Relaxed point defects in ZnBe3Te4 (P-43m)

Each is one defect in a periodic cell, named by the atoms that it adds and removes. Nearby atoms may have rearranged, and its site needn't be the most stable one. Unless it was free, the lattice is the bulk crystal's, which may come from another functional.

Br in place of one Te atom (Be18BrTe23Zn6, charge -1), loosely relaxed in r2SCAN:
48
Lattice="-5.7768 -5.7768 5.7768 -5.7768 5.7768 5.7768 -5.7768 0 -11.5537" pbc="T T T"
Te -7.186 1.513 -7.377
Te -10.087 4.323 -7.2
Be -8.6 2.866 -5.867
Be -8.729 -2.616 -5.843
Zn -5.722 0.012 -5.825
Br -10.358 -3.527 -4.566
Zn -10.374 5.256 -4.607
Te -7.268 -1.409 -4.294
Te -10.057 1.52 -4.277
Te -12.975 4.319 -4.315
Be -11.621 -2.636 -2.957
Be -5.838 -2.9 -2.886
Be -8.664 0.052 -2.878
Be -5.677 2.804 -2.876
Be -2.799 0.044 -2.823
Be -11.645 2.852 -2.833
Te -7.455 -4.364 -1.666
Te -4.282 -1.51 -1.515
Te -10.075 -1.435 -1.501
Te -7.254 1.487 -1.461
Te -13.197 1.517 -1.402
Te -10.059 4.083 -1.382
Be -8.689 -2.914 -0.056
Zn -11.618 0.018 0.037
Zn -5.746 -0.013 0.027
Be -8.636 2.826 0.107
Te -9.986 -4.327 1.5
Te -12.927 -1.668 1.494
Te -7.308 -1.492 1.458
Te -4.264 1.546 1.483
Te -7.241 4.303 1.513
Te -10.086 1.475 1.555
Be -14.573 -0.418 2.76
Be -2.823 0.039 2.783
Be -5.872 -2.901 2.899
Be -8.682 -0.019 2.895
Be -5.749 2.92 2.92
Te -4.305 -1.374 4.14
Te -10.047 -1.511 4.278
Te -7.302 1.519 4.263
Te -7.176 -4.334 4.382
Be -8.622 -2.9 5.724
Zn -11.628 0.039 5.684
Zn -5.786 0.042 5.758
Be -8.656 2.918 5.791
Te -7.387 -1.341 7.254
Te -10.131 1.532 7.254
Be -8.788 0.051 8.697

Br in place of one Te atom (Be18BrTe23Zn6, atomic moments summing to 0.3 μB), loosely relaxed in r2SCAN:
48
Lattice="-5.7768 -5.7768 5.7768 -5.7768 5.7768 5.7768 -5.7768 0 -11.5537" pbc="T T T"
Te -7.265 -1.472 -10.033
Be -8.675 0 -8.649
Te -10.054 -1.518 -7.263
Te -7.291 1.501 -7.266
Be -8.617 -2.873 -5.823
Zn -5.781 -0.006 -5.777
Be -8.671 2.884 -5.766
Br -9.929 -4.352 -4.369
Te -7.291 -1.514 -4.281
Te -10.066 1.488 -4.274
Be -8.672 -0.003 -2.897
Be -2.876 0.01 -2.881
Be -11.549 2.898 -2.888
Be -5.773 2.878 -2.882
Be -11.764 -2.68 -2.718
Te -7.295 -4.283 -1.529
Te -15.801 -1.496 -1.505
Te -10.055 -1.509 -1.512
Te -4.275 -1.491 -1.507
Te -13.043 1.499 -1.506
Te -7.279 1.493 -1.5
Te -10.051 4.303 -1.523
Be -8.675 -2.905 -0.003
Zn -11.532 -0.002 -0.007
Zn -5.776 -0.002 0.002
Be -8.654 2.902 -0.011
Te -10.05 -4.286 1.505
Te -13.034 -1.512 1.476
Te -7.292 -1.497 1.492
Te -10.049 1.52 1.495
Te -4.28 1.502 1.507
Te -7.27 4.288 1.496
Be -5.784 -2.875 2.875
Be -14.367 -0.075 2.892
Be -8.668 0.024 2.882
Be -11.55 2.885 2.884
Be -5.783 2.894 2.887
Te -7.263 -4.254 4.296
Te -10.05 -1.496 4.265
Te -7.277 1.511 4.278
Zn -5.801 5.724 5.717
Be -8.685 -2.885 5.783
Zn -11.551 0.004 5.763
Zn -5.785 -0.008 5.773
Be -8.66 2.911 5.771
Te -7.316 -1.47 7.274
Te -10.067 1.53 7.266
Be -8.681 0.03 8.653

Br in place of one Te atom (Be36BrTe47Zn12, charge +1), relaxed in r2SCAN:
96
Lattice="5.7768 11.5537 5.7768 5.7768 5.7768 -11.5537 -5.7768 11.5537 -5.7768" pbc="T T T"
Te 1.485 15.822 -13.056
Be 2.898 14.427 -11.551
Zn 0.001 17.335 -11.544
Be 2.873 20.198 -11.55
Te 4.275 10.053 -10.074
Te 1.496 13.047 -10.059
Te -1.502 15.828 -10.067
Te 4.27 15.827 -10.059
Te 1.494 18.82 -10.05
Te 4.27 21.596 -10.072
Be 2.881 11.549 -8.659
Be -0.001 14.444 -8.674
Be 5.77 14.437 -8.669
Be 2.885 17.318 -8.663
Be 5.766 20.203 -8.677
Be 2.88 23.089 -8.678
Be 5.776 25.968 -8.67
Be 5.704 8.718 -8.618
Te 4.275 7.263 -7.287
Te 1.489 10.049 -7.28
Te 7.268 10.033 -7.294
Te -1.508 13.04 -7.279
Te 4.267 13.054 -7.287
Te 1.491 15.821 -7.28
Te 7.273 15.824 -7.283
Te 4.268 18.826 -7.283
Te 1.492 21.605 -7.277
Te 7.263 21.599 -7.283
Te 4.268 24.595 -7.287
Be 2.882 8.667 -5.778
Zn 0.012 11.557 -5.777
Zn 5.762 11.55 -5.795
Be 2.888 14.44 -5.779
Be 8.656 14.426 -5.793
Be -2.841 14.492 -5.848
Zn -0.017 17.327 -5.792
Zn 5.769 17.326 -5.794
Be 2.876 20.206 -5.781
Be 8.641 20.214 -5.774
Zn 5.773 23.106 -5.786
Te 1.497 7.271 -4.28
Te -1.5 10.046 -4.294
Te 4.275 10.046 -4.288
Te 1.505 13.044 -4.285
Te 7.273 13.038 -4.297
Br -4.284 13.053 -4.288
Te -1.515 15.81 -4.288
Te 4.278 15.83 -4.286
Te 10.05 15.825 -4.265
Te 1.482 18.816 -4.281
Te 7.264 18.822 -4.284
Te 4.272 21.604 -4.29
Be 2.896 5.771 -2.897
Be 0.003 8.649 -2.88
Be 5.775 8.663 -2.891
Be 2.892 11.542 -2.894
Be 0.004 14.421 -2.905
Be 5.773 14.429 -2.902
Be 2.877 17.314 -2.897
Be 8.643 17.324 -2.891
Be -0.016 20.204 -2.899
Be 5.766 20.212 -2.894
Be 2.886 23.102 -2.91
Be -2.819 11.459 -2.82
Te 1.483 4.272 -1.504
Te -1.508 7.262 -1.509
Te 4.268 7.276 -1.511
Te 1.499 10.047 -1.511
Te -1.516 13.045 -1.517
Te 4.272 13.05 -1.51
Te 1.485 15.817 -1.51
Te 7.265 15.825 -1.505
Te -1.513 18.817 -1.514
Te 4.268 18.82 -1.509
Te 1.515 21.599 -1.506
Zn 0.005 5.797 -0.001
Be 2.886 8.66 -0.007
Zn -0.008 11.533 -0.013
Zn 5.762 11.55 -0.009
Be 2.878 14.425 -0.01
Be 8.662 14.435 -0.011
Zn -0.01 17.319 -0.014
Zn 5.77 17.33 -0.004
Be 2.884 20.19 0.001
Te 1.5 7.284 1.499
Te 4.272 10.049 1.493
Te 1.485 13.039 1.484
Te 7.272 13.045 1.486
Te 4.273 15.823 1.482
Te 1.493 18.814 1.493
Be 2.873 5.767 2.871
Be 2.874 11.534 2.873
Be 5.779 14.436 2.863
Be 2.883 17.308 2.881
Te 4.263 13.076 4.262
Zn 5.683 11.472 5.68

Br in place of one Te atom (Be18BrTe23Zn6, atomic moments summing to 0.3 μB), relaxed in HSE06:
48
Lattice="-5.7768 -5.7768 5.7768 -5.7768 5.7768 5.7768 -5.7768 0 -11.5537" pbc="T T T"
Te -7.266 -1.476 -10.026
Te -10.05 -1.538 -7.251
Te -7.33 1.482 -7.245
Be -8.578 -2.904 -5.836
Zn -5.765 -0.014 -5.784
Be -8.67 2.879 -5.769
Br -9.801 -4.439 -4.429
Te -7.291 -1.52 -4.284
Te -10.062 1.493 -4.27
Be -8.672 -0.003 -2.905
Be -2.87 0.005 -2.871
Be -11.537 2.898 -2.896
Be -5.768 2.868 -2.889
Be -11.947 -2.525 -2.54
Te -10.03 4.308 -1.551
Te -7.29 -4.276 -1.538
Te -15.798 -1.507 -1.513
Te -10.036 -1.515 -1.523
Te -4.271 -1.494 -1.507
Te -13.022 1.495 -1.543
Te -7.284 1.497 -1.507
Be -8.676 -2.912 -0.007
Zn -11.516 -0.006 -0.023
Zn -5.786 -0.002 0.006
Be -8.658 2.906 -0.016
Te -10.035 -4.288 1.513
Te -13.015 -1.532 1.469
Te -7.307 -1.505 1.5
Te -10.044 1.532 1.501
Te -4.283 1.5 1.517
Te -7.278 4.282 1.503
Be -14.356 -0.051 2.837
Be -5.79 -2.867 2.881
Be -8.674 0.022 2.885
Be -2.908 -0.017 2.909
Be -11.546 2.892 2.882
Be -5.784 2.896 2.89
Te -7.267 -4.242 4.298
Te -10.054 -1.505 4.26
Te -7.287 1.519 4.273
Zn -5.789 5.728 5.727
Be -8.697 -2.885 5.785
Zn -11.555 0.01 5.768
Zn -5.784 -0.005 5.773
Be -8.662 2.917 5.775
Te -7.346 -1.46 7.266
Te -10.072 1.548 7.273
Be -8.688 0.026 8.644

Br in place of one Te atom (Be18BrTe23Zn6, charge -1), relaxed in HSE06:
48
Lattice="-5.7768 -5.7768 5.7768 -5.7768 5.7768 5.7768 -5.7768 0 -11.5537" pbc="T T T"
Te -7.179 1.513 -7.394
Te -10.075 4.314 -7.199
Be -8.725 -2.62 -5.851
Be -8.598 2.855 -5.869
Zn -5.716 0.015 -5.823
Br -10.362 -3.503 -4.579
Zn -10.382 5.273 -4.603
Te -7.276 -1.427 -4.284
Te -10.051 1.529 -4.278
Te -12.987 4.307 -4.31
Be -11.622 -2.624 -2.95
Be -5.83 -2.902 -2.885
Be -8.665 0.053 -2.883
Be -5.678 2.809 -2.878
Be -2.805 0.047 -2.826
Be -11.643 2.856 -2.832
Te -7.444 -4.351 -1.663
Te -4.276 -1.506 -1.514
Te -10.064 -1.431 -1.497
Te -7.255 1.497 -1.476
Te -13.191 1.525 -1.425
Te -10.054 4.085 -1.381
Be -8.683 -2.912 -0.055
Zn -11.623 0.018 0.038
Zn -5.756 -0.015 0.025
Be -8.64 2.821 0.105
Te -9.979 -4.317 1.499
Te -12.941 -1.688 1.5
Te -7.315 -1.514 1.478
Te -4.259 1.557 1.478
Te -7.26 4.28 1.529
Te -10.077 1.474 1.553
Be -14.566 -0.431 2.768
Be -2.831 0.046 2.78
Be -5.864 -2.907 2.908
Be -8.681 -0.021 2.896
Be -5.749 2.924 2.922
Te -4.292 -1.366 4.136
Te -10.048 -1.505 4.276
Te -7.298 1.524 4.252
Te -7.179 -4.335 4.38
Be -8.628 -2.896 5.716
Zn -11.633 0.036 5.698
Zn -5.785 0.033 5.76
Be -8.655 2.913 5.784
Te -7.405 -1.354 7.268
Te -10.124 1.539 7.254
Be -8.799 0.051 8.7

I in place of one Te atom (Be18ITe23Zn6, charge -1), loosely relaxed in r2SCAN:
48
Lattice="-5.7768 -5.7768 5.7768 -5.7768 5.7768 5.7768 -5.7768 0 -11.5537" pbc="T T T"
Te -7.213 -1.427 -9.958
Be -8.651 0.021 -8.669
Te -10.034 -1.464 -7.281
Te -7.261 1.507 -7.246
Be -8.617 -2.83 -5.835
Be -8.655 2.911 -5.772
Zn -5.713 0.051 -5.742
I -10.115 -4.323 -4.334
Te -7.283 -1.481 -4.302
Te -10.051 1.514 -4.276
Te -13.064 -1.469 -4.246
Be -5.817 -2.898 -2.909
Be -8.665 0.021 -2.9
Be -11.558 2.907 -2.879
Be -11.613 -2.824 -2.825
Be -2.678 -0.131 -2.678
Te -7.29 -4.277 -1.496
Te -10.046 -1.49 -1.504
Te -4.338 -1.532 -1.516
Te -13.039 1.501 -1.487
Te -7.269 1.5 -1.516
Te -10.05 4.282 -1.497
Te -15.756 -1.438 -1.438
Be -8.685 -2.899 0.019
Zn -11.546 0.004 0.012
Zn -5.755 0.011 0.003
Be -8.652 2.883 -0.027
Te -7.262 4.248 1.448
Te -13.04 -1.494 1.513
Te -7.271 -1.499 1.47
Te -10.041 1.503 1.503
Te -4.263 1.522 1.511
Te -9.989 -4.284 1.565
Be -11.524 -2.894 2.885
Be -5.761 -2.854 2.879
Be -14.4 -0.025 2.935
Be -8.657 -0.048 2.884
Be -5.791 2.974 2.969
Te -10.065 -1.491 4.285
Te -7.283 1.458 4.252
Te -7.177 -4.139 4.357
Zn -6.853 4.712 4.715
Be -8.54 3.024 5.715
Be -8.657 -2.855 5.781
Zn -11.531 0.012 5.795
Zn -5.781 -0.01 5.778
Te -10.031 1.534 7.26
Be -8.691 0.025 8.677

I in place of one Te atom (Be36ITe47Zn12, charge +1), relaxed in r2SCAN:
96
Lattice="5.7768 11.5537 5.7768 5.7768 5.7768 -11.5537 -5.7768 11.5537 -5.7768" pbc="T T T"
Te 4.269 13.037 -13.06
Te 1.485 15.808 -13.044
Be 2.897 14.42 -11.545
Zn 0.004 17.339 -11.546
Be 2.874 20.201 -11.544
Te 4.258 10.067 -10.072
Te 1.494 13.046 -10.061
Te -1.5 15.831 -10.072
Te 4.271 15.823 -10.058
Te 4.269 21.599 -10.068
Te 1.494 18.823 -10.048
Be 2.869 11.555 -8.656
Be 0.007 14.448 -8.684
Be 5.768 14.436 -8.666
Be 2.887 17.319 -8.665
Be 5.765 20.204 -8.675
Be 2.878 23.091 -8.675
Be 5.775 25.963 -8.67
Be 5.656 8.763 -8.568
Te 4.253 7.264 -7.269
Te 1.482 10.053 -7.276
Te 7.267 10.053 -7.274
Te -1.493 13.041 -7.299
Te 4.259 13.057 -7.286
Te 1.492 15.826 -7.284
Te 7.27 15.823 -7.283
Te 4.266 18.828 -7.283
Te 1.492 21.607 -7.277
Te 7.261 21.6 -7.284
Te 4.266 24.596 -7.284
Be -2.792 14.539 -5.896
Be 2.869 8.671 -5.768
Zn 0.008 11.562 -5.773
Zn 5.751 11.565 -5.784
Be 2.884 14.445 -5.778
Be 8.645 14.418 -5.79
Zn -0.008 17.341 -5.802
Zn 5.766 17.327 -5.794
Be 2.877 20.209 -5.782
Be 8.636 20.212 -5.775
Zn 5.773 23.106 -5.789
Te 1.492 7.27 -4.282
Te -1.489 10.032 -4.293
Te 4.27 10.05 -4.285
I -4.299 13.03 -4.299
Te 1.505 13.046 -4.282
Te 7.266 13.039 -4.288
Te -1.498 15.83 -4.288
Te 4.277 15.831 -4.285
Te 10.032 15.808 -4.262
Te 1.488 18.816 -4.286
Te 7.261 18.823 -4.283
Te 4.274 21.605 -4.293
Be 2.896 5.778 -2.907
Be 0.006 8.642 -2.879
Be 5.774 8.667 -2.891
Be 2.888 11.542 -2.888
Be 0.008 14.424 -2.903
Be 5.77 14.433 -2.899
Be 2.878 17.314 -2.898
Be 8.636 17.324 -2.892
Be -0.015 20.195 -2.908
Be 5.764 20.214 -2.893
Be 2.884 23.101 -2.916
Be -2.787 11.427 -2.787
Te 1.482 4.288 -1.52
Te 4.266 7.28 -1.516
Te 1.496 10.045 -1.507
Te -1.503 13.048 -1.502
Te 4.27 13.052 -1.51
Te 1.486 15.821 -1.507
Te 7.261 15.827 -1.501
Te -1.515 18.819 -1.513
Te 4.268 18.819 -1.51
Te 1.515 21.583 -1.521
Zn 0.005 5.795 0.004
Be 2.887 8.66 -0.007
Zn -0.002 11.533 -0.003
Zn 5.76 11.55 -0.01
Be 2.878 14.427 -0.01
Be 8.661 14.437 -0.01
Zn -0.014 17.32 -0.014
Zn 5.765 17.33 -0.004
Be 2.883 20.186 0.001
Te 1.499 7.285 1.5
Te 4.271 10.048 1.492
Te 1.486 13.044 1.487
Te 7.27 13.046 1.485
Te 4.27 15.824 1.483
Te 1.492 18.812 1.494
Be 2.872 5.773 2.873
Be 2.868 11.534 2.869
Be 5.776 14.434 2.86
Be 2.883 17.308 2.883
Te 4.252 13.073 4.253
Zn 5.64 11.42 5.641

I in place of one Te atom (Be36ITe47Zn12, atomic moments summing to 0.4 μB), relaxed in r2SCAN:
96
Lattice="5.7768 11.5537 5.7768 5.7768 5.7768 -11.5537 -5.7768 11.5537 -5.7768" pbc="T T T"
I 1.435 18.775 -15.892
Be 2.891 11.553 -14.438
Be 0.005 14.433 -14.425
Be 2.94 17.286 -14.388
Te 4.273 18.842 -13.053
Te 4.274 24.608 -13.054
Te 4.279 13.063 -13.048
Te 1.503 15.838 -13.039
Zn -0.002 11.562 -11.56
Zn 5.771 23.108 -11.555
Be 2.874 8.694 -11.539
Zn 5.789 11.591 -11.538
Be 2.905 14.449 -11.537
Zn 0.012 17.35 -11.538
Zn 5.785 17.348 -11.541
Be 2.886 20.223 -11.54
Te 1.502 13.062 -10.053
Te -1.492 15.846 -10.057
Te 4.277 21.615 -10.052
Te 4.28 10.084 -10.048
Te 7.284 13.074 -10.043
Te 4.285 15.843 -10.049
Te 1.505 18.84 -10.041
Te 7.282 18.832 -10.046
Te 7.278 24.611 -10.049
Be -0.002 8.672 -8.663
Be -2.869 11.564 -8.68
Be 8.666 11.557 -8.663
Be 0.014 14.461 -8.667
Be 5.775 14.453 -8.65
Be 2.899 17.337 -8.655
Be 5.781 20.218 -8.67
Be 2.884 23.109 -8.663
Be 2.869 5.787 -8.641
Be 5.721 8.726 -8.606
Be 2.886 11.57 -8.646
Be 8.71 17.338 -8.617
Te 4.274 7.288 -7.258
Te 1.496 10.067 -7.268
Te 7.274 10.061 -7.272
Te -1.485 13.066 -7.277
Te 4.276 13.064 -7.268
Te 1.505 15.841 -7.273
Te 7.274 15.838 -7.27
Te 4.281 18.842 -7.274
Te 10.057 18.94 -7.269
Te 1.503 21.618 -7.268
Te 7.267 21.624 -7.277
Te 4.274 24.608 -7.27
Zn 10.721 16.516 -6.605
Be 2.89 2.895 -5.776
Zn -0.008 5.786 -5.778
Be -2.874 8.655 -5.768
Be 2.885 8.684 -5.758
Zn 0.014 11.573 -5.764
Zn 5.776 11.57 -5.763
Be -2.833 14.502 -5.829
Be 2.896 14.455 -5.767
Be 8.695 14.475 -5.757
Zn 0.01 17.347 -5.775
Zn 5.777 17.338 -5.783
Be 2.888 20.218 -5.771
Te 1.498 7.284 -4.273
Te -1.487 10.062 -4.273
Te 4.278 10.065 -4.268
Te 1.51 13.064 -4.268
Te 7.278 13.056 -4.275
Te -1.497 15.838 -4.279
Te 4.284 15.843 -4.274
Te 1.501 18.833 -4.273
Te 7.275 18.84 -4.274
Te 4.287 21.617 -4.285
Te 10.051 15.843 -4.188
Be 0.011 2.916 -2.899
Be 2.904 5.792 -2.888
Be 0.012 8.671 -2.871
Be 5.783 8.678 -2.877
Be 2.895 11.559 -2.874
Be 0.01 14.446 -2.887
Be 5.78 14.441 -2.888
Be 2.887 17.331 -2.89
Be 0.016 20.251 -2.856
Te 1.503 4.305 -1.494
Te 4.282 7.286 -1.498
Te 1.502 10.064 -1.489
Te 4.278 13.066 -1.494
Te 1.499 15.837 -1.496
Te 7.266 15.838 -1.487
Te 4.281 18.833 -1.503
Te 1.585 21.618 -1.5
Be 2.901 8.677 0.003
Zn 5.769 11.56 0.001
Be 2.882 14.441 0.009
Te 4.283 10.062 1.499
Te 7.278 13.064 1.5
Te 4.277 15.848 1.491

I in place of one Te atom (Be18ITe23Zn6, charge -1), loosely relaxed in HSE06:
48
Lattice="-5.7768 -5.7768 5.7768 -5.7768 5.7768 5.7768 -5.7768 0 -11.5537" pbc="T T T"
Te -7.235 -1.448 -9.944
Be -8.649 0.028 -8.666
Te -10.029 -1.47 -7.298
Te -7.257 1.515 -7.249
Be -8.619 -2.82 -5.838
Be -8.651 2.905 -5.768
Zn -5.719 0.05 -5.74
I -10.108 -4.319 -4.33
Te -7.288 -1.492 -4.289
Te -10.059 1.517 -4.279
Te -13.066 -1.463 -4.249
Be -5.814 -2.901 -2.904
Be -8.667 0.025 -2.907
Be -11.557 2.906 -2.873
Be -11.615 -2.818 -2.832
Be -2.65 -0.153 -2.651
Te -7.302 -4.27 -1.498
Te -15.745 -1.462 -1.456
Te -10.039 -1.494 -1.516
Te -4.332 -1.536 -1.522
Te -13.049 1.511 -1.489
Te -7.271 1.504 -1.525
Te -10.044 4.275 -1.497
Be -8.692 -2.894 0.024
Zn -11.545 0.008 0.004
Zn -5.758 0.013 0.002
Be -8.65 2.879 -0.025
Te -13.046 -1.494 1.513
Te -7.28 -1.493 1.475
Te -10.043 1.501 1.501
Te -4.257 1.513 1.505
Te -7.265 4.238 1.456
Te -9.991 -4.286 1.563
Be -11.523 -2.892 2.877
Be -5.766 -2.85 2.874
Be -14.4 -0.029 2.937
Be -8.658 -0.041 2.889
Be -5.782 2.961 2.951
Te -10.065 -1.492 4.281
Te -7.28 1.471 4.252
Te -7.182 -4.116 4.359
Zn -6.828 4.729 4.742
Be -8.553 3.019 5.714
Be -8.66 -2.848 5.785
Zn -11.54 0.019 5.8
Zn -5.782 -0.013 5.768
Te -10.03 1.531 7.272
Be -8.689 0.026 8.677

Cl in place of one Te atom (Be18ClTe23Zn6, charge +1), relaxed in r2SCAN:
48
Lattice="-5.7768 -5.7768 5.7768 -5.7768 5.7768 5.7768 -5.7768 0 -11.5537" pbc="T T T"
Te -7.287 -1.499 -10.024
Te -7.292 1.481 -7.245
Be -8.366 -2.602 -6.1
Be -8.665 2.896 -5.754
Zn -11.57 0.001 -5.75
Zn -5.778 -0.002 -5.735
Te -13.006 -1.573 -4.265
Te -7.305 -1.535 -4.255
Te -10.052 1.497 -4.276
Cl -10.245 -4.455 -3.957
Be -11.519 -3.023 -2.864
Be -8.701 -0.004 -2.877
Be -2.902 -0.009 -2.863
Be -11.533 2.884 -2.899
Be -5.817 2.908 -2.865
Te -7.332 -4.286 -1.51
Te -10.066 -1.554 -1.513
Te -15.806 -1.475 -1.469
Te -4.295 -1.517 -1.493
Te -13.027 1.462 -1.534
Te -7.299 1.488 -1.498
Te -10.084 4.26 -1.467
Be -8.677 -2.897 0.023
Zn -11.552 -0.044 0.013
Zn -5.79 -0.008 0.005
Be -8.665 2.872 0.02
Te -10.074 -4.267 1.533
Te -13.125 -1.45 1.521
Te -7.278 -1.514 1.51
Te -10.055 1.474 1.502
Te -4.294 1.513 1.506
Te -7.295 4.276 1.521
Be -5.772 -2.92 2.864
Be -14.566 0.029 2.93
Be -8.669 -0.015 2.901
Be -2.905 0.033 2.881
Be -11.556 2.84 2.894
Be -5.792 2.899 2.912
Te -7.268 -4.257 4.304
Te -10.068 -1.5 4.287
Te -4.304 -1.485 4.252
Te -7.282 1.492 4.289
Zn -5.854 5.715 5.745
Be -8.684 -2.882 5.789
Zn -11.59 -0.018 5.767
Be -8.675 2.879 5.774
Te -10.055 1.472 7.261
Be -8.658 -0.028 8.635

Cl in place of one Te atom (Be18ClTe23Zn6, charge -1), loosely relaxed in r2SCAN:
48
Lattice="-5.7768 -5.7768 5.7768 -5.7768 5.7768 5.7768 -5.7768 0 -11.5537" pbc="T T T"
Te -7.149 1.511 -7.407
Be -8.592 2.849 -5.871
Be -8.807 -2.658 -5.776
Zn -5.724 0.01 -5.816
Cl -10.331 -3.431 -4.563
Zn -10.4 5.362 -4.61
Te -7.286 -1.437 -4.29
Te -10.056 1.514 -4.28
Te -12.977 4.308 -4.303
Be -11.554 -2.663 -3.023
Be -5.831 -2.903 -2.891
Be -8.661 0.047 -2.882
Be -5.689 2.813 -2.88
Be -2.802 0.039 -2.82
Be -11.652 2.849 -2.821
Te -7.446 -4.355 -1.669
Te -4.286 -1.506 -1.504
Te -10.067 -1.442 -1.51
Te -7.255 1.494 -1.476
Te -15.845 -1.46 -1.412
Te -13.206 1.519 -1.393
Te -10.058 4.106 -1.391
Be -8.685 -2.917 -0.055
Zn -11.628 0.004 0.022
Zn -5.751 -0.006 0.028
Be -8.645 2.825 0.094
Te -9.985 -4.324 1.501
Te -12.953 -1.667 1.498
Te -7.302 -1.519 1.468
Te -10.087 1.465 1.536
Te -4.258 1.546 1.489
Te -7.254 4.282 1.519
Be -14.584 -0.369 2.753
Be -2.825 0.033 2.798
Be -5.856 -2.915 2.911
Be -8.683 -0.028 2.883
Be -5.748 2.925 2.928
Te -4.305 -1.375 4.161
Te -7.299 1.514 4.245
Te -10.051 -1.505 4.28
Te -7.172 -4.338 4.388
Be -8.625 -2.902 5.722
Zn -11.632 0.032 5.696
Zn -5.794 0.042 5.756
Be -8.644 2.913 5.782
Te -10.118 1.529 7.244
Te -7.38 -1.366 7.262
Be -8.784 0.042 8.704

Cl in place of one Te atom (Be18ClTe23Zn6, atomic moments summing to 0.5 μB), relaxed in r2SCAN:
48
Lattice="-5.7768 -5.7768 5.7768 -5.7768 5.7768 5.7768 -5.7768 0 -11.5537" pbc="T T T"
Te -7.208 -1.46 -10.039
Te -7.169 1.506 -7.382
Be -8.601 2.841 -5.863
Be -8.788 -2.714 -5.773
Zn -5.752 0.021 -5.786
Zn -10.584 5.313 -4.805
Cl -10.253 -3.623 -4.479
Te -7.298 -1.452 -4.287
Te -10.059 1.52 -4.284
Be -11.554 -2.714 -3.003
Be -5.818 -2.894 -2.9
Be -8.663 0.048 -2.883
Be -5.723 2.843 -2.868
Be -2.821 0.057 -2.82
Be -11.641 2.84 -2.827
Te -7.412 -4.343 -1.638
Te -10.062 -1.458 -1.522
Te -4.29 -1.489 -1.509
Te -7.261 1.502 -1.479
Te -15.814 -1.454 -1.425
Te -13.178 1.512 -1.406
Te -10.088 4.169 -1.436
Be -8.691 -2.909 -0.043
Zn -11.581 0.016 0.001
Zn -5.762 -0.002 0.035
Be -8.634 2.859 0.06
Te -10.015 -4.295 1.507
Te -12.99 -1.609 1.464
Te -7.304 -1.519 1.473
Te -10.072 1.492 1.513
Te -4.269 1.55 1.503
Te -7.268 4.308 1.514
Be -14.482 -0.321 2.846
Be -2.859 0.045 2.846
Be -5.859 -2.921 2.915
Be -8.677 -0.014 2.873
Be -5.785 2.929 2.917
Te -4.316 -1.414 4.202
Te -10.047 -1.497 4.268
Te -7.297 1.525 4.251
Te -7.172 -4.349 4.393
Be -8.628 -2.91 5.719
Zn -11.592 0.023 5.715
Zn -5.796 0.047 5.757
Be -8.651 2.923 5.754
Te -7.345 -1.404 7.249
Te -10.09 1.541 7.249
Be -8.732 0.05 8.679

Cl in place of one Te atom (Be18ClTe23Zn6, charge +1), loosely relaxed in HSE06:
48
Lattice="-5.7768 -5.7768 5.7768 -5.7768 5.7768 5.7768 -5.7768 0 -11.5537" pbc="T T T"
Te -7.298 -1.51 -10.016
Te -7.304 1.476 -7.23
Be -8.36 -2.596 -6.114
Zn -11.57 -0.003 -5.752
Zn -5.774 -0.005 -5.739
Be -8.667 2.903 -5.749
Te -13.012 -1.567 -4.259
Te -7.308 -1.53 -4.258
Te -10.051 1.495 -4.282
Cl -10.248 -4.449 -3.927
Be -8.697 0.003 -2.878
Be -2.907 -0.011 -2.868
Be -11.524 2.888 -2.906
Be -5.819 2.904 -2.864
Be -11.536 -3.017 -2.845
Te -7.329 -4.281 -1.508
Te -10.059 -1.553 -1.521
Te -15.802 -1.489 -1.486
Te -4.295 -1.52 -1.497
Te -13.011 1.467 -1.542
Te -7.295 1.487 -1.487
Te -10.078 4.252 -1.466
Be -8.679 -2.896 0.022
Zn -11.546 -0.048 0.015
Zn -5.788 -0.012 0.012
Be -8.667 2.87 0.025
Te -10.074 -4.264 1.532
Te -13.125 -1.452 1.53
Te -7.287 -1.515 1.513
Te -10.059 1.47 1.502
Te -4.295 1.519 1.503
Te -7.297 4.278 1.518
Be -5.774 -2.916 2.863
Be -14.561 0.026 2.942
Be -8.671 -0.014 2.901
Be -2.902 0.043 2.873
Be -11.558 2.844 2.889
Be -5.799 2.896 2.905
Te -4.297 -1.475 4.234
Te -7.273 -4.259 4.297
Te -10.061 -1.51 4.281
Te -7.281 1.49 4.29
Zn -5.855 5.698 5.744
Be -8.679 -2.88 5.791
Zn -11.587 -0.02 5.766
Be -8.677 2.878 5.772
Te -10.056 1.476 7.262
Be -8.658 -0.021 8.638

Cl in place of one Te atom (Be18ClTe23Zn6, atomic moments summing to 0.5 μB), relaxed in HSE06:
48
Lattice="-5.7768 -5.7768 5.7768 -5.7768 5.7768 5.7768 -5.7768 0 -11.5537" pbc="T T T"
Te -7.223 -1.468 -10.028
Te -7.177 1.515 -7.382
Be -8.602 2.841 -5.857
Be -8.787 -2.707 -5.776
Zn -5.749 0.021 -5.788
Zn -10.607 5.333 -4.825
Cl -10.264 -3.613 -4.491
Te -7.303 -1.453 -4.282
Te -10.054 1.52 -4.279
Be -11.559 -2.711 -3.004
Be -5.818 -2.894 -2.902
Be -8.66 0.05 -2.88
Be -5.722 2.844 -2.871
Be -2.822 0.056 -2.819
Be -11.64 2.84 -2.83
Te -7.408 -4.337 -1.63
Te -10.057 -1.463 -1.53
Te -4.283 -1.497 -1.515
Te -7.258 1.506 -1.477
Te -15.8 -1.465 -1.44
Te -13.178 1.522 -1.412
Te -10.081 4.156 -1.441
Be -8.694 -2.907 -0.039
Zn -11.579 0.019 -0.002
Zn -5.765 -0.011 0.034
Be -8.632 2.858 0.063
Te -10.012 -4.293 1.511
Te -12.992 -1.616 1.466
Te -7.31 -1.523 1.481
Te -10.066 1.495 1.518
Te -4.266 1.555 1.502
Te -7.272 4.307 1.52
Be -2.86 0.053 2.846
Be -5.861 -2.92 2.918
Be -14.468 -0.332 2.86
Be -8.68 -0.016 2.877
Be -5.789 2.926 2.914
Te -4.304 -1.418 4.191
Te -10.044 -1.505 4.266
Te -7.3 1.525 4.251
Te -7.171 -4.353 4.394
Be -8.625 -2.909 5.719
Zn -11.589 0.024 5.719
Zn -5.79 0.038 5.754
Be -8.656 2.918 5.753
Te -7.353 -1.404 7.255
Te -10.091 1.546 7.258
Be -8.73 0.058 8.678
